Relaxed point defects in AgNb3O8 (C2/c)

Each is one defect in a periodic cell, named by the atoms that it adds and removes. Nearby atoms may have rearranged, and its site needn't be the most stable one. Unless it was free, the lattice is the bulk crystal's, which may come from another functional.

One Ag vacancy (Ag7Nb24O64, charge +1), loosely relaxed in r2SCAN:
95
Lattice="-0.1716 0 10.3552 9.6396 0 5.1827 0 11.9649 0" pbc="T T T"
O 1.298 2.441 0.704
Ag -0.006 10.115 1.285
O 3.592 11.159 2.128
O 3.283 5.496 2.325
O 1.687 0.674 2.846
O 1.014 3.929 2.966
O 1.175 6.801 3.009
O 6.048 3.535 3.296
O 1.177 9.628 3.267
Nb 2.385 10.924 3.807
Ag -0.059 1.788 3.881
Nb 2.404 4.896 3.861
Ag 4.781 7.766 3.902
Nb -0.062 7.958 3.882
Nb 4.906 1.981 4.001
Nb 7.236 10.875 3.967
O 3.533 3.465 4.301
O 3.574 0.79 4.756
O 8.552 3.902 4.783
O 8.405 6.767 4.771
O 3.696 9.932 4.782
O 3.275 6.412 4.945
O 8.137 0.497 4.957
O 6.299 5.473 5.416
O 1.377 11.516 5.357
O 5.883 2.085 5.616
O 1.165 5.195 5.608
O 1.042 8.076 5.55
O 6.052 11.146 5.631
O 1.096 2.41 5.866
O 5.979 8.375 5.888
Nb 2.222 1.036 6.377
Nb -0.09 4.054 6.488
Nb 9.612 4.053 6.457
Ag 4.751 4.198 6.463
Nb 2.351 7.036 6.496
Nb 7.166 7.035 6.452
Nb 4.76 9.957 6.473
Nb 7.294 1.039 6.568
O 8.421 2.41 7.08
O 3.537 8.377 7.059
O 3.636 2.089 7.324
O 8.351 5.193 7.335
O 3.464 11.148 7.312
O 8.476 8.077 7.396
O 3.219 5.473 7.53
O 8.139 11.513 7.584
O 1.381 0.5 7.988
O 6.244 6.413 8.003
O 5.945 0.789 8.188
O 0.965 3.903 8.162
O 1.114 6.768 8.176
O 5.819 9.932 8.164
O 1.079 9.565 8.466
O 5.984 3.463 8.642
Nb 4.609 1.983 8.937
Ag 4.739 7.765 9.046
Nb 2.286 10.873 8.979
Ag -0.147 1.852 9.06
Nb 2.338 4.889 9.121
Nb 7.114 4.894 9.083
Nb -0.147 7.915 9.059
Nb 7.135 10.925 9.136
O 3.47 3.535 9.649
O 8.34 9.627 9.677
O 3.461 0.711 9.813
O 8.344 6.801 9.936
O 8.503 3.928 9.979
O 3.585 9.879 9.967
O 7.831 0.673 10.098
O 3.178 6.48 10.087
O 6.235 5.496 10.618
O 1.335 11.541 10.58
O 0.92 8.056 10.739
O 1.066 5.215 10.773
O 5.926 11.157 10.815
O 5.897 8.376 11.044
O 5.258 1.97 11.204
Nb 2.252 1.041 11.49
Nb 7.058 7.033 11.635
Nb 2.289 7.037 11.666
Nb 4.677 9.947 11.652
Ag 9.527 10.114 11.659
Nb 7.096 1.042 11.809
O 4.091 1.974 12.096
O 8.22 2.441 12.242
O 3.448 8.379 12.259
O 8.278 5.214 12.526
O 8.427 8.054 12.563
O 8.011 11.539 12.719
O 6.168 6.481 13.214
O 5.76 9.879 13.336
O 5.886 0.71 13.485
Nb 7.009 4.888 14.179
O 8.268 9.565 14.835
